Relaxed crystal structures

TaNbC2 (R-3m), relaxed in PBEsol:
{"group": "R-3m", "cell": {"a": 3.143, "c": 15.404}, "sites": [["Ta", "3a", 0, 0, 0], ["Nb", "3b", 0, 0, 0.5], ["C", "6c", 0, 0, 0.2512]]}
